Relaxed crystal structures

WNiB2 (Pnma), relaxed in LDA:
{"group": "Pnma", "cell": {"a": 5.941, "b": 3.026, "c": 7.866}, "sites": [["W", "4c", 0.1261, 0.25, 0.1255], ["Ni", "4c", 0.0052, 0.25, 0.6187], ["B", "4c", 0.1762, 0.25, 0.8298], ["B", "4c", 0.2354, 0.25, 0.4216]]}

ScNiB2 (Pnma), no spin, relaxed in r2SCAN:
{"group": "Pnma", "cell": {"a": 5.649, "b": 5.016, "c": 5.802}, "sites": [["Sc", "4c", 0.0176, 0.25, 0.6677], ["Ni", "4c", 0.1862, 0.25, 0.173], ["B", "8d", 0.3632, 0.0822, 0.4606]]}

ScNiB2 (Pnma), no spin, relaxed in r2SCAN:
{"group": "Pnma", "cell": {"a": 6.177, "b": 3.126, "c": 8.462}, "sites": [["Sc", "4c", 0.1298, 0.25, 0.1376], ["Ni", "4c", 0.0113, 0.25, 0.6132], ["B", "4c", 0.1863, 0.25, 0.8386], ["B", "4c", 0.231, 0.25, 0.4221]]}
